Relaxed structures from a DFT study of interstitial H in amorphous InGaZnO4 of low density (5.24 g/cm³)

They can include metastable forms and reference structures, such as a clean host or a free molecule. Learned potentials proposed many of the starting structures, and made any amorphous part.

A periodic cell (Ga24HIn24O96Zn24, charge +1), relaxed in HSE06:
169
Lattice="13.1922 0 0 0 13.1922 0 0 0 13.1922" pbc="T T T"
H 2.878 2.147 0.018
In 4.587 11.099 0.166
O 11.499 2.739 0.347
O 10.055 6.577 0.281
Ga 8.191 0.778 0.427
O 5.896 8.58 0.356
O 12.102 11.643 0.47
In 11.543 0.501 0.604
O 2.675 12.241 0.736
Zn 12.952 3.981 0.798
O 7.179 5.584 0.826
O 0.365 0.668 1.075
Ga 9.895 3.35 1.078
O 12.889 5.952 1.274
O 8.446 2.304 1.397
O 1.287 9.748 1.549
Zn 7.293 11.212 1.522
In 0.759 11.811 1.551
O 3.319 4.672 1.716
O 5.41 12.11 1.723
Zn 4.408 6.314 1.769
O 8.355 12.765 1.802
In 4.097 0.464 2.117
O 2.698 7.321 2.064
Zn 1.036 2.007 2.22
In 10.876 6.492 2.175
Zn 5.866 8.644 2.311
O 10.276 4.485 2.464
In 1.507 5.647 2.47
O 10.941 0.448 2.639
Ga 7.473 5.933 2.571
O 4.198 9.68 2.556
O 0.51 3.798 2.76
Ga 2.506 9.008 2.768
O 2.793 1.835 2.88
O 5.462 1.956 2.885
O 7.162 9.912 2.936
Zn 7.327 2.427 2.956
Zn 4.06 3.346 2.991
O 5.816 6.778 2.991
O 8.907 7.003 3.062
Ga 9.266 0.003 3.391
O 7.241 4.334 3.476
O 0.061 11.845 3.469
O 3.187 12.364 3.59
O 11.898 7.52 3.683
In 4.906 11.216 3.77
Ga 12.292 0.152 3.874
Zn 8.332 8.721 3.962
O 0.43 1.408 4.171
O 8.658 1.532 4.262
Zn 10.133 4.533 4.376
O 1.353 6.251 4.449
O 6.111 12.801 4.415
O 1.858 9.273 4.481
O 4.151 4.41 4.578
Zn 11.458 9.046 4.636
O 9.148 11.789 4.586
In 2.275 0.529 4.813
Zn 5.079 6.062 4.754
Zn 5.471 1.318 4.938
In 0.141 3.376 4.895
O 11.938 4.916 4.928
Ga 12.795 6.495 4.941
Zn 0.789 10.831 4.967
Ga 7.249 4.18 5.289
O 9.717 9.205 5.333
O 11.344 0.099 5.388
O 4.322 7.684 5.446
O 7.329 8.138 5.559
O 5.574 10.438 5.597
In 7.32 11.615 5.595
O 3.719 1.669 5.697
O 8.931 4.799 5.74
In 2.309 7.648 5.691
O 12.277 10.256 5.827
Zn 10.677 11.52 5.845
O 6.744 2.552 5.904
Ga 3.493 3.486 6.023
Ga 8.277 1.528 6.096
Ga 5.692 8.7 6.1
O 1.435 12.28 6.112
O 1.705 3.838 6.168
O 6.374 5.546 6.166
Zn 8.136 6.519 6.25
O 0.078 7.429 6.504
O 12.514 2.692 6.742
O 7.692 0.006 6.888
Ga 9.214 9.06 7.086
In 11.441 1.077 7.178
O 9.551 2.191 7.31
Zn 12.448 9.134 7.504
O 7.97 10.451 7.482
O 4.384 3.868 7.554
Zn 0.693 3.435 7.82
O 2.552 7.126 7.76
O 8.904 7.375 7.796
O 10.51 12.434 7.76
Zn 6.071 4.73 7.911
Ga 1.216 12.166 7.896
O 5.585 8.697 7.978
Ga 0.818 6.658 8.102
O 10.647 9.62 8.168
Zn 8.598 12.357 8.301
O 13.107 0.209 8.53
O 0.333 10.628 8.594
Ga 9.27 3.361 8.718
O 2.803 12.514 8.734
O 7.804 4.493 8.752
O 0.202 5.135 8.828
Ga 6.798 9.816 8.816
In 4.178 7.623 9.095
O 13.041 7.857 9.15
O 1.862 2.799 9.229
In 11.665 11.54 9.201
O 5.075 5.692 9.424
Zn 2.788 1.082 9.523
In 3.721 3.891 9.462
O 10.358 4.76 9.489
In 8.81 6.256 9.525
O 3.023 9.355 9.621
O 5.961 11.201 9.685
In 3.928 11.196 9.826
Zn 11.863 6.215 9.872
O 4.424 1.975 10.036
O 7.937 9.082 10.035
Zn 9.884 9.211 9.959
O 9.651 2.26 10.198
In 1.034 9.183 10.202
O 8.597 12.553 10.184
Ga 13.055 0.92 10.293
O 12.552 2.633 10.546
O 10.356 7.369 10.595
O 11.555 13.113 10.692
Ga 9.802 0.549 10.843
In 0.836 4.084 10.784
O 2.664 5.068 10.8
O 11.267 10.302 10.775
O 5.32 7.957 10.93
O 1.483 0.534 11.053
Zn 6.978 12.179 11.175
In 10.907 3.644 11.314
In 5.776 5.798 11.411
O 7.768 6.303 11.357
O 12.406 5.291 11.557
O 4.035 12.288 11.601
In 5.337 1.926 11.818
O 1.369 7.783 11.949
O 0.752 10.458 11.856
In 7.251 9.061 12.023
O 5.074 3.931 12.052
O 6.846 0.712 12.348
Ga 10.346 8.02 12.389
Ga 12.105 10.378 12.383
Ga 2.551 13.139 12.354
Ga 4.432 8.124 12.533
O 9.36 4.051 12.618
O 9.77 0.599 12.684
Zn 13.044 6.825 12.709
O 9.127 9.272 12.681
O 3.392 9.571 12.685
O 6.656 11.005 12.694
In 3.177 4.612 12.795
O 1.369 3.616 12.873
Ga 8.558 5.655 12.908
O 11.998 8.581 12.933
O 4.325 6.367 12.953
Ga 1.601 9.242 13.025
O 3.572 1.47 13.091

A periodic cell (Ga24HIn24O96Zn24, charge -1), relaxed in r2SCAN:
169
Lattice="13.1922 0 0 0 13.1922 0 0 0 13.1922" pbc="T T T"
Ga 8.226 0.714 0.414
O 11.514 2.666 0.433
O 9.917 6.773 0.359
O 6.103 8.267 0.416
O 12.361 11.743 0.423
O 2.601 12.478 0.55
In 11.568 0.477 0.68
Zn 12.843 4 0.905
O 7.237 5.381 0.892
Ga 9.892 3.319 1.091
O 12.812 5.998 1.312
O 8.452 2.26 1.381
Zn 7.16 11.159 1.442
O 1.403 9.735 1.558
Zn 4.467 6.221 1.728
O 5.287 12.082 1.666
O 3.393 4.579 1.793
In 0.951 11.793 1.76
O 8.237 12.705 1.804
O 0.085 0.564 1.946
In 4.035 0.559 1.927
O 2.736 7.269 1.982
In 10.869 6.524 2.196
Zn 5.918 8.595 2.332
Zn 1.044 2.104 2.412
In 1.538 5.601 2.382
O 10.281 4.482 2.459
O 10.786 0.383 2.641
Ga 7.487 5.867 2.61
O 4.247 9.536 2.705
O 0.444 3.847 2.845
Ga 2.539 8.906 2.801
O 5.467 1.912 2.882
Zn 7.329 2.389 2.937
O 7.214 9.892 2.897
O 2.805 1.836 2.985
O 5.827 6.703 3
Zn 4.12 3.317 3.075
O 8.915 6.941 3.147
O 2.959 12.31 3.383
Ga 9.173 13.12 3.394
O 7.247 4.267 3.527
O 13.062 11.633 3.535
Ga 12.332 0.16 3.724
O 11.924 7.596 3.672
In 4.766 11.247 3.72
Zn 8.355 8.731 3.962
O 8.553 1.452 4.282
O 0.423 1.433 4.417
Zn 10.09 4.577 4.358
O 1.361 6.228 4.389
O 5.995 12.769 4.427
O 1.821 9.211 4.485
O 4.159 4.372 4.646
O 9.102 11.729 4.613
Zn 5.093 6.018 4.747
Zn 11.504 9.107 4.653
In 2.288 0.504 4.803
Zn 5.452 1.325 4.925
O 11.891 4.976 4.938
Ga 12.811 6.523 4.893
In 0.095 3.422 5.017
Zn 0.761 10.769 4.997
O 11.358 0.13 5.297
Ga 7.245 4.137 5.347
O 9.743 9.137 5.333
O 4.289 7.623 5.401
O 7.264 8.096 5.455
O 5.482 10.411 5.568
In 7.248 11.553 5.58
O 3.715 1.641 5.749
In 2.293 7.591 5.712
O 8.935 4.764 5.772
Zn 10.696 11.572 5.801
O 12.258 10.254 5.942
O 6.697 2.52 5.958
Ga 5.645 8.663 6.034
Ga 8.227 1.478 6.128
Ga 3.469 3.463 6.084
O 1.526 12.187 6.072
O 6.387 5.549 6.173
Zn 8.151 6.538 6.18
O 1.692 3.886 6.27
O 0.116 7.395 6.501
O 12.415 2.83 6.885
O 7.644 13.132 6.9
In 11.445 1.092 7.106
Ga 9.323 9.064 7.115
O 9.5 2.176 7.318
O 7.999 10.399 7.431
O 4.397 3.905 7.567
Zn 12.453 9.127 7.576
O 9.027 7.334 7.685
O 10.509 12.445 7.704
O 2.576 7.136 7.809
Zn 0.697 3.415 7.93
Zn 6.067 4.797 7.938
O 5.59 8.606 7.917
Ga 1.279 12.151 7.858
Ga 0.843 6.651 8.12
O 10.655 9.654 8.277
Zn 8.601 12.303 8.293
O 13.158 0.225 8.43
O 0.391 10.639 8.583
O 2.915 12.492 8.59
Ga 9.26 3.409 8.7
Ga 6.842 9.686 8.734
O 7.802 4.562 8.763
O 0.246 5.155 8.921
O 13.066 7.886 9.134
In 4.204 7.638 9.164
In 11.705 11.58 9.159
O 1.878 2.749 9.271
O 5.085 5.703 9.448
Zn 2.855 1.014 9.485
In 3.787 3.797 9.498
O 10.35 4.801 9.47
In 8.786 6.386 9.524
O 6.088 11.085 9.628
O 3.099 9.416 9.652
In 4.042 11.277 9.791
O 4.527 1.869 9.86
Zn 11.861 6.25 9.865
O 7.95 8.791 9.882
Zn 9.868 9.345 10.137
Ga 13.149 0.974 10.2
O 9.651 2.277 10.191
In 1.083 9.224 10.184
O 8.673 12.464 10.182
O 11.599 0.002 10.588
O 12.639 2.674 10.615
O 10.405 7.392 10.587
Ga 9.826 0.547 10.826
O 11.476 10.316 10.763
O 1.565 0.393 10.888
In 0.878 4.192 10.907
O 2.821 4.854 10.961
O 5.349 7.95 10.997
Zn 6.996 12.088 11.174
In 10.931 3.672 11.26
In 5.765 5.651 11.449
O 7.749 6.331 11.409
O 4.455 12.53 11.416
O 12.367 5.362 11.569
In 5.23 1.565 11.736
O 1.411 7.766 11.939
In 7.233 8.904 11.934
O 0.91 10.44 11.871
O 5.241 3.704 11.96
O 9.206 9.384 12.237
O 6.949 0.601 12.303
Ga 10.424 8.062 12.368
Ga 12.28 10.424 12.389
Ga 2.046 0.711 12.646
O 9.822 0.538 12.679
O 9.48 4.128 12.651
Zn 13.112 6.824 12.745
Ga 4.534 8.012 12.666
O 6.61 10.846 12.671
O 3.541 9.521 12.803
In 3.355 4.089 12.923
Ga 8.561 5.675 12.939
O 1.265 4.013 13.042
O 4.331 6.207 12.95
O 12.045 8.633 12.982
Ga 1.727 9.212 13.027
H 0.781 1.479 13.123
O 3.614 1.728 13.133
In 4.486 11.341 13.115

A periodic cell (Ga24HIn24O96Zn24, charge -1), relaxed in HSE06:
169
Lattice="13.1922 0 0 0 13.1922 0 0 0 13.1922" pbc="T T T"
H 0.961 1.668 0.126
O 9.925 6.729 0.335
Ga 8.215 0.726 0.419
O 6.087 8.289 0.385
O 12.318 11.725 0.403
O 11.525 2.637 0.487
O 2.584 12.487 0.583
In 11.513 0.451 0.714
Zn 12.857 3.989 0.905
O 7.245 5.378 0.88
Ga 9.909 3.315 1.097
O 12.804 5.993 1.321
O 8.462 2.265 1.382
Zn 7.161 11.167 1.433
O 1.409 9.74 1.536
Zn 4.449 6.237 1.709
In 0.892 11.775 1.7
O 5.284 12.074 1.657
O 3.391 4.587 1.778
O 8.235 12.713 1.802
O 0.047 0.534 1.923
In 4.066 0.547 1.975
O 2.715 7.269 1.985
In 10.851 6.508 2.182
Zn 1.067 2.059 2.348
Zn 5.91 8.595 2.309
In 1.535 5.592 2.372
O 10.277 4.482 2.466
Ga 7.486 5.869 2.593
O 10.781 0.32 2.669
O 4.245 9.535 2.718
O 0.483 3.815 2.824
Ga 2.537 8.912 2.789
O 5.478 1.913 2.902
Zn 7.34 2.402 2.938
O 7.209 9.886 2.875
O 2.812 1.826 2.977
O 5.823 6.7 2.976
Zn 4.11 3.316 3.063
O 8.905 6.958 3.099
O 3.054 12.331 3.44
Ga 9.155 13.099 3.406
O 7.258 4.279 3.523
O 13.117 11.63 3.524
Ga 12.349 0.131 3.723
O 11.891 7.533 3.693
In 4.81 11.232 3.724
Zn 8.34 8.721 3.954
O 8.571 1.445 4.284
O 0.447 1.399 4.389
Zn 10.136 4.55 4.378
O 1.369 6.218 4.375
O 6.04 12.755 4.421
O 1.824 9.195 4.476
O 4.176 4.364 4.643
O 9.097 11.725 4.638
Zn 5.106 6.019 4.739
Zn 11.477 9.049 4.671
In 2.301 0.49 4.811
Zn 5.468 1.307 4.925
O 11.937 4.914 4.944
Ga 12.822 6.477 4.889
In 0.139 3.374 4.99
Zn 0.776 10.762 5.005
O 11.403 0.102 5.311
Ga 7.262 4.141 5.337
O 9.722 9.109 5.349
O 4.289 7.612 5.42
O 7.243 8.077 5.438
O 5.503 10.411 5.571
In 7.253 11.564 5.611
O 3.727 1.626 5.739
In 2.294 7.58 5.689
O 8.943 4.782 5.755
Zn 10.708 11.561 5.809
O 6.723 2.524 5.946
O 12.258 10.225 5.917
Ga 5.642 8.664 6.033
Ga 8.239 1.478 6.125
Ga 3.491 3.444 6.071
O 1.529 12.184 6.096
O 1.712 3.853 6.248
O 6.391 5.531 6.172
Zn 8.14 6.539 6.191
O 0.116 7.37 6.483
O 12.453 2.781 6.855
O 7.65 13.146 6.909
In 11.459 1.077 7.101
Ga 9.306 9.061 7.128
O 9.522 2.171 7.308
O 7.995 10.403 7.438
O 4.401 3.868 7.571
Zn 12.446 9.145 7.579
O 8.961 7.349 7.722
O 10.524 12.445 7.718
O 2.569 7.155 7.792
Zn 0.706 3.423 7.909
Zn 6.061 4.782 7.933
O 5.589 8.624 7.914
Ga 1.266 12.16 7.875
Ga 0.843 6.659 8.1
O 10.647 9.648 8.269
Zn 8.612 12.317 8.3
O 13.157 0.228 8.469
O 0.371 10.648 8.598
Ga 9.258 3.39 8.691
O 7.807 4.538 8.75
Ga 6.826 9.713 8.737
O 2.87 12.5 8.659
O 0.258 5.164 8.902
In 4.205 7.643 9.134
O 13.077 7.894 9.121
In 11.704 11.596 9.181
O 1.858 2.75 9.279
O 10.352 4.794 9.443
O 5.065 5.709 9.425
In 3.762 3.789 9.477
In 8.79 6.34 9.52
Zn 2.833 1.014 9.569
O 3.098 9.414 9.645
O 6.058 11.124 9.588
Zn 11.864 6.271 9.85
In 4.029 11.274 9.795
O 4.503 1.889 9.913
O 7.923 8.869 9.919
Zn 9.847 9.339 10.133
Ga 13.131 0.992 10.232
O 9.652 2.287 10.191
In 1.097 9.213 10.176
O 8.64 12.51 10.185
O 11.58 0.021 10.588
O 10.38 7.388 10.571
O 12.634 2.691 10.653
Ga 9.812 0.56 10.836
O 11.406 10.354 10.77
In 0.875 4.21 10.893
O 2.82 4.844 10.936
O 1.527 0.465 10.995
O 5.34 7.95 10.97
In 10.927 3.697 11.23
Zn 6.943 12.128 11.154
In 5.745 5.68 11.416
O 7.746 6.27 11.375
O 4.445 12.514 11.413
O 12.363 5.375 11.539
In 5.256 1.635 11.765
O 1.408 7.774 11.93
In 7.226 8.955 11.945
O 0.871 10.422 11.851
O 5.239 3.751 11.98
O 6.941 0.636 12.307
O 9.193 9.354 12.284
Ga 10.404 8.034 12.362
Ga 12.244 10.4 12.375
O 9.509 4.111 12.65
Ga 4.528 8.036 12.631
O 9.808 0.54 12.686
Ga 2.092 0.769 12.723
Zn 13.119 6.808 12.749
O 6.595 10.874 12.657
O 3.534 9.542 12.787
In 3.353 4.138 12.909
Ga 8.556 5.644 12.916
O 4.322 6.237 12.926
O 1.269 4.112 13.021
O 12.028 8.614 12.952
Ga 1.723 9.219 13.007
In 4.468 11.363 13.116
O 3.688 1.727 13.174

A periodic cell (Ga24HIn24O96Zn24, charge -1), relaxed in r2SCAN:
169
Lattice="13.1922 0 0 0 13.1922 0 0 0 13.1922" pbc="T T T"
O 3.696 1.844 0.076
Ga 8.211 0.786 0.413
O 9.936 6.708 0.371
O 6.129 8.26 0.383
O 12.573 11.621 0.36
In 11.64 0.67 0.478
O 11.501 2.847 0.516
O 2.839 12.582 0.477
Zn 12.989 3.995 0.823
O 7.184 5.398 0.947
O 0.693 0.726 1.188
Ga 9.879 3.404 1.159
O 12.946 5.953 1.262
Zn 7.264 11.196 1.424
O 8.508 2.27 1.464
O 1.511 9.811 1.524
Zn 4.493 6.208 1.686
O 5.405 12.086 1.671
O 3.352 4.577 1.757
O 8.368 12.731 1.768
In 4.234 0.617 1.917
In 1.389 11.907 1.863
O 2.765 7.257 2.012
In 10.912 6.494 2.194
Zn 5.954 8.592 2.291
Zn 1.142 2.134 2.397
O 11.017 0.412 2.51
In 1.569 5.634 2.495
O 10.245 4.533 2.555
Ga 7.495 5.906 2.655
O 4.284 9.534 2.664
Ga 2.583 8.906 2.78
O 5.54 1.991 2.92
O 0.498 3.849 2.859
O 7.214 9.925 2.888
O 2.898 1.794 3.019
Zn 7.399 2.439 3.007
O 5.807 6.711 2.998
Zn 4.129 3.344 3.084
O 8.937 6.996 3.107
O 3.032 12.284 3.327
Ga 9.322 13.188 3.31
O 0.052 11.814 3.432
O 7.287 4.317 3.587
O 11.966 7.56 3.657
In 4.864 11.224 3.664
Ga 12.306 0.143 3.833
Zn 8.368 8.745 3.929
O 0.455 1.386 4.211
O 8.696 1.484 4.261
O 1.801 9.209 4.432
O 6.021 12.788 4.378
Zn 10.079 4.592 4.452
O 1.371 6.228 4.481
O 9.169 11.74 4.464
Zn 11.488 9.059 4.634
O 4.117 4.387 4.663
Zn 5.065 6.034 4.745
In 2.359 0.484 4.771
Ga 12.809 6.507 4.94
Zn 0.77 10.784 4.927
Zn 5.495 1.321 4.955
In 0.072 3.363 4.977
O 11.903 4.959 4.962
O 11.294 0.156 5.31
O 7.241 8.035 5.348
O 9.739 9.175 5.317
Ga 7.241 4.159 5.403
O 4.271 7.661 5.376
O 5.55 10.418 5.533
In 7.327 11.556 5.47
In 2.284 7.655 5.736
O 3.754 1.617 5.76
O 12.272 10.281 5.826
Zn 10.65 11.553 5.776
O 6.761 2.501 5.938
O 8.924 4.781 5.864
Ga 5.669 8.664 5.982
O 1.733 12.084 5.999
Ga 8.308 1.472 6.102
Ga 3.461 3.433 6.104
O 1.666 3.769 6.24
O 6.333 5.553 6.194
Zn 8.103 6.554 6.212
O 0.079 7.427 6.524
O 12.383 2.719 6.781
O 7.657 13.121 6.8
Ga 9.371 9.079 7.112
In 11.419 1.004 7.239
O 9.494 2.17 7.371
O 8.011 10.369 7.377
Zn 12.494 9.105 7.518
O 4.36 3.848 7.617
O 10.376 12.325 7.612
O 9.024 7.361 7.666
O 2.543 7.143 7.804
Ga 1.265 12.059 7.753
Zn 0.593 3.351 7.881
O 5.66 8.507 7.858
Zn 5.984 4.818 7.959
Ga 0.821 6.61 8.129
O 13.045 13.136 8.167
O 10.729 9.606 8.255
Zn 8.517 12.275 8.266
O 0.448 10.481 8.484
Ga 9.175 3.457 8.697
O 7.743 4.652 8.748
Ga 6.869 9.634 8.678
O 2.69 12.512 8.805
O 0.169 5.104 8.854
In 11.755 11.61 9.036
In 4.218 7.654 9.12
O 13.085 7.814 9.201
O 1.771 2.809 9.263
O 10.303 4.848 9.467
O 4.959 5.697 9.451
In 8.777 6.439 9.517
O 6.069 11.015 9.523
In 3.706 3.779 9.557
O 3.17 9.43 9.59
Zn 2.439 1.015 9.711
In 4.063 11.327 9.711
Zn 11.885 6.206 9.88
O 8.001 8.794 9.862
O 4.215 1.797 9.96
O 11.286 0.174 10.146
In 1.176 9.177 10.1
Zn 9.925 9.346 10.124
O 8.394 12.61 10.117
O 9.373 2.42 10.248
O 12.396 2.674 10.601
O 10.434 7.384 10.58
Ga 9.589 0.646 10.738
O 11.412 10.467 10.742
In 0.789 3.99 10.843
O 2.651 4.83 11.043
O 5.383 7.947 10.961
Ga 12.617 0.946 11.236
Zn 6.826 12.149 11.153
O 1.305 0.667 11.305
In 10.783 3.739 11.279
O 4.687 12.495 11.335
In 5.763 5.685 11.401
O 7.747 6.363 11.423
O 12.44 5.323 11.613
In 5.171 1.568 11.71
O 5.177 3.735 11.789
O 0.911 10.418 11.769
In 7.261 8.935 11.908
O 1.503 7.801 11.954
O 9.244 9.348 12.255
Ga 12.299 10.249 12.291
Ga 10.402 7.98 12.361
O 6.818 0.648 12.453
O 9.717 0.631 12.585
Ga 4.558 8.03 12.628
O 9.374 4.134 12.705
Zn 0.012 6.825 12.689
O 3.61 9.576 12.741
O 6.678 10.854 12.668
In 3.341 4.073 12.898
O 4.327 6.22 12.92
O 12.049 8.543 12.946
H 13.141 12.123 12.938
Ga 1.952 1.091 12.977
O 1.317 3.199 12.968
Ga 8.489 5.694 12.98
Ga 1.802 9.289 12.984
In 4.576 11.389 13.098

A periodic cell (Ga24HIn24O96Zn24, charge -1), relaxed in HSE06:
169
Lattice="13.1922 0 0 0 13.1922 0 0 0 13.1922" pbc="T T T"
O 3.635 1.708 0.088
O 6.135 8.273 0.349
Ga 8.199 0.831 0.397
O 9.911 6.725 0.361
O 12.542 11.55 0.413
O 2.81 12.332 0.439
In 11.623 0.68 0.501
O 11.551 2.78 0.823
Zn 12.946 4.052 0.875
O 7.228 5.382 0.936
O 0.791 0.652 1.157
Ga 9.903 3.405 1.211
O 12.911 6.001 1.312
O 8.48 2.318 1.437
Zn 7.279 11.223 1.428
O 1.505 9.751 1.531
Zn 4.511 6.183 1.67
O 5.393 12.086 1.66
O 3.377 4.564 1.751
O 8.36 12.771 1.75
In 1.378 11.829 1.897
In 4.27 0.607 1.959
O 2.786 7.226 2.026
In 10.877 6.534 2.189
Zn 1.177 2.119 2.319
Zn 5.959 8.592 2.264
O 11.017 0.331 2.515
In 1.586 5.618 2.482
O 10.177 4.602 2.574
Ga 7.523 5.913 2.636
O 4.284 9.527 2.657
Ga 2.595 8.872 2.781
O 5.551 1.99 2.93
O 0.57 3.832 2.875
O 7.2 9.937 2.869
O 2.915 1.772 3.013
Zn 7.404 2.468 3
O 5.829 6.713 2.97
Zn 4.128 3.337 3.083
O 8.92 7.056 3.079
O 3.039 12.276 3.312
Ga 9.315 13.177 3.305
O 0.062 11.78 3.457
O 7.279 4.341 3.585
O 11.917 7.527 3.704
In 4.863 11.204 3.656
Ga 12.314 0.11 3.827
Zn 8.351 8.775 3.94
O 0.463 1.358 4.166
O 8.706 1.485 4.242
O 1.839 9.199 4.44
O 5.977 12.781 4.386
Zn 10.138 4.597 4.485
O 1.384 6.247 4.455
O 9.125 11.76 4.481
O 4.125 4.386 4.66
Zn 5.086 6.034 4.723
Zn 11.465 9.039 4.663
In 2.355 0.467 4.75
Ga 12.83 6.484 4.936
Zn 5.488 1.329 4.968
In 0.119 3.327 4.954
O 11.958 4.92 4.973
Zn 0.783 10.756 4.957
O 11.303 0.12 5.301
O 9.722 9.232 5.342
Ga 7.258 4.172 5.393
O 4.283 7.648 5.387
O 7.241 8.051 5.365
O 5.553 10.415 5.52
In 7.294 11.586 5.487
O 3.729 1.613 5.741
In 2.301 7.638 5.728
O 12.277 10.26 5.836
Zn 10.628 11.534 5.787
O 6.781 2.511 5.915
O 8.931 4.803 5.852
Ga 5.666 8.668 5.99
O 1.735 12.089 6.003
Ga 8.318 1.477 6.077
Ga 3.458 3.43 6.084
O 1.672 3.779 6.235
O 6.338 5.548 6.189
Zn 8.093 6.562 6.223
O 0.095 7.416 6.513
O 12.418 2.681 6.747
O 7.651 13.145 6.797
Ga 9.342 9.098 7.131
In 11.438 0.988 7.197
O 9.52 2.177 7.324
O 7.991 10.392 7.396
Zn 12.49 9.128 7.538
O 4.361 3.82 7.601
O 10.385 12.338 7.629
O 8.982 7.387 7.688
O 2.555 7.154 7.8
Ga 1.266 12.064 7.756
Zn 0.575 3.389 7.874
Zn 5.977 4.804 7.947
O 5.64 8.539 7.866
Ga 0.831 6.63 8.114
O 13.037 13.13 8.15
O 10.711 9.616 8.257
Zn 8.519 12.303 8.264
O 0.449 10.501 8.509
Ga 9.179 3.461 8.637
O 7.751 4.641 8.707
Ga 6.846 9.662 8.691
O 0.177 5.133 8.845
O 2.694 12.521 8.802
In 4.228 7.647 9.121
In 11.761 11.645 9.062
O 13.101 7.841 9.181
O 1.728 2.819 9.275
O 10.307 4.867 9.394
O 4.964 5.679 9.446
In 3.65 3.774 9.5
In 8.763 6.42 9.504
O 6.045 11.05 9.517
O 3.175 9.427 9.606
Zn 2.428 1.034 9.697
In 4.045 11.332 9.721
Zn 11.888 6.266 9.856
O 7.97 8.831 9.88
O 4.199 1.835 9.993
In 1.185 9.183 10.107
Zn 9.913 9.36 10.121
O 8.395 12.663 10.113
O 11.312 0.198 10.184
O 9.396 2.445 10.197
O 10.394 7.39 10.563
Ga 9.607 0.679 10.734
O 12.417 2.701 10.711
O 11.402 10.49 10.744
In 0.791 4.052 10.884
O 5.393 7.922 10.942
O 2.692 4.834 10.99
Zn 6.817 12.19 11.139
In 10.777 3.797 11.18
O 1.304 0.652 11.295
Ga 12.619 0.963 11.312
In 5.741 5.635 11.397
O 7.743 6.239 11.384
O 4.653 12.487 11.352
O 12.407 5.383 11.57
In 5.143 1.585 11.739
O 0.901 10.409 11.769
O 5.172 3.714 11.934
In 7.258 8.966 11.905
O 1.484 7.81 11.954
O 9.233 9.351 12.248
Ga 10.381 7.981 12.347
Ga 12.291 10.247 12.289
O 6.801 0.673 12.444
O 9.706 0.701 12.579
Ga 4.57 8.009 12.598
O 9.514 4.14 12.729
Zn 13.182 6.837 12.713
O 3.621 9.543 12.737
O 6.693 10.876 12.654
Ga 2.058 0.722 12.942
In 3.298 4.087 12.892
O 4.334 6.216 12.904
O 12.023 8.542 12.92
O 1.27 3.516 12.981
Ga 8.517 5.648 12.954
Ga 1.811 9.293 12.977
H 13.05 12.13 13.018
In 4.615 11.334 13.089
